Relaxed point defects in Y4TeS5 (C2)

Each is one defect in a periodic cell, named by the atoms that it adds and removes. Nearby atoms may have rearranged, and its site needn't be the most stable one. Unless it was free, the lattice is the bulk crystal's, which may come from another functional.

Br in place of one S atom (BrS49Te10Y40, charge +1), relaxed in r2SCAN+rVV10:
100
Lattice="-11.3042 3.4946 6.115 0 13.9784 0 -9.8993 -3.4946 -11.5138" pbc="T T T"
Te -9.877 -1.282 -11.47
S -9.333 2.443 -9.858
S -9.324 9.312 -9.888
Y -10.488 7.031 -8.951
Y -10.398 0.221 -8.947
S -12.274 4.829 -8.538
Br -12.281 11.675 -8.537
Y -7.538 3.596 -8.258
Y -7.56 10.549 -8.298
Y -14.168 0.233 -8.13
Y -14.065 7.034 -8.137
S -8.753 -1.159 -7.373
S -8.701 5.867 -7.365
S -15.226 2.455 -7.217
S -15.231 9.307 -7.194
S -11.836 0.951 -6.782
S -11.777 7.972 -6.772
S -18.297 4.499 -6.603
S -18.292 11.48 -6.631
Y -6.391 -0.099 -6.416
Y -6.354 6.923 -6.403
Y -12.826 3.425 -6.252
Y -19.313 -0.066 -6.15
Y -19.357 6.923 -6.143
Y -12.957 10.231 -6.021
Te -8.245 2.219 -5.736
Te -8.186 9.238 -5.71
Te -14.696 12.696 -5.615
Te -14.654 5.741 -5.534
Y -10.029 -0.1 -4.966
Y -9.981 6.913 -4.965
Y -16.496 3.439 -4.816
Y -16.559 10.417 -4.815
S -4.615 1.014 -4.645
S -4.582 7.987 -4.612
S -11.063 4.504 -4.482
S -11.107 11.47 -4.461
S -17.564 1.01 -4.358
S -17.57 7.983 -4.348
S -7.641 5.843 -4.016
S -7.668 12.843 -4.021
S -14.135 2.361 -3.888
S -14.206 9.382 -3.763
Y -8.789 3.542 -3.122
Y -8.798 10.534 -3.121
Y -15.284 14.036 -3.008
Y -15.312 7.02 -2.946
S -4.085 11.823 -2.863
S -4.069 4.842 -2.839
S -10.58 1.347 -2.715
S -10.587 8.333 -2.701
S -17.095 4.844 -2.552
S -17.079 11.843 -2.561
Y -5.871 0.056 -2.452
Y -5.865 7.036 -2.433
Y -12.355 3.567 -2.309
Y -12.337 10.56 -2.226
S -6.993 2.361 -1.543
S -7.022 9.334 -1.54
S -13.508 5.85 -1.386
S -13.515 12.849 -1.403
S -3.564 0.982 -1.102
S -3.593 7.992 -1.08
S -10.063 4.489 -0.934
S -10.065 11.502 -0.935
S -16.584 7.999 -0.775
S -16.586 14.983 -0.825
Y -4.635 3.393 -0.593
Y -4.677 10.398 -0.599
Y -11.157 6.893 -0.433
Y -11.158 13.909 -0.449
Te -6.475 12.721 0.134
Te -12.996 2.225 0.245
Te -6.424 5.717 0.175
Te -12.974 9.212 0.303
Y -1.707 13.729 0.465
Y -1.826 6.918 0.691
Y -8.3 10.401 0.846
Y -8.277 3.409 0.852
Y -14.802 6.913 1.012
Y -14.816 13.89 0.979
S -2.83 4.448 1.219
S -2.878 11.456 1.194
S -9.358 14.974 1.328
S -9.404 8.003 1.365
S -5.912 2.341 1.814
S -5.955 9.35 1.805
S -12.457 12.849 1.941
S -12.453 5.847 1.96
Y -7.141 7.085 2.701
Y -7.081 14.035 2.719
Y -13.643 3.559 2.781
Y -13.597 10.558 2.86
S -8.873 4.851 3.11
S -8.872 11.83 3.11
Y -10.643 14.013 3.491
Y -10.685 7.048 3.557
S -11.767 16.369 4.313
S -11.821 9.349 4.442
Te -11.304 12.728 6.076

Br in place of one S atom (BrS24Te5Y20, atomic moments summing to 0.6 μB), relaxed in HSE06:
50
Lattice="-4.8026 6.9892 5.9717 3.3978 0 11.657 6.5015 10.4838 -0.1432" pbc="T T T"
S 3.633 7.953 1.006
Y -0.494 3.725 2.563
Br 4.115 11.681 2.84
Y 2.357 7.104 3.222
S 1.145 2.357 4.149
S 1.15 9.341 4.175
S 4.62 7.989 4.573
S -1.948 4.428 4.72
Y 3.498 3.426 5.122
Y -2.902 6.912 5.253
Y 3.434 10.24 5.379
Te 1.67 12.692 5.742
Te 1.623 5.745 5.754
Y -0.134 3.413 6.538
Y -0.169 10.413 6.556
S 5.258 11.519 6.881
S -1.199 7.987 7.066
S 2.209 2.394 7.497
S 2.256 16.31 7.457
S 2.172 9.39 7.601
Y 7.471 10.582 8.219
Y 1.071 7.024 8.392
Y 1.105 14.014 8.356
S 5.791 8.325 8.63
S -0.705 4.855 8.804
S -0.711 11.844 8.815
Y 3.996 3.529 9.107
Y 4.077 10.577 9.12
Y -2.507 7.026 9.226
S 2.836 5.844 9.995
S 2.874 12.869 9.973
S 6.298 11.48 10.466
S -0.219 8.002 10.555
Y 5.197 6.929 10.888
Y 5.235 13.877 10.932
Te 3.451 2.211 11.723
Te 3.377 9.222 11.668
Te 3.449 16.199 11.678
Y 8.177 10.264 11.961
Y 1.604 13.887 12.335
Y 1.534 6.931 12.353
S 0.567 4.441 12.88
S 0.475 11.493 12.898
S 3.94 5.948 13.302
S 3.964 12.838 13.319
Y 2.783 10.563 14.241
S 1 8.353 14.642
Y 5.638 14.19 14.886
S 4.643 16.488 15.67
S 1.468 11.482 16.408
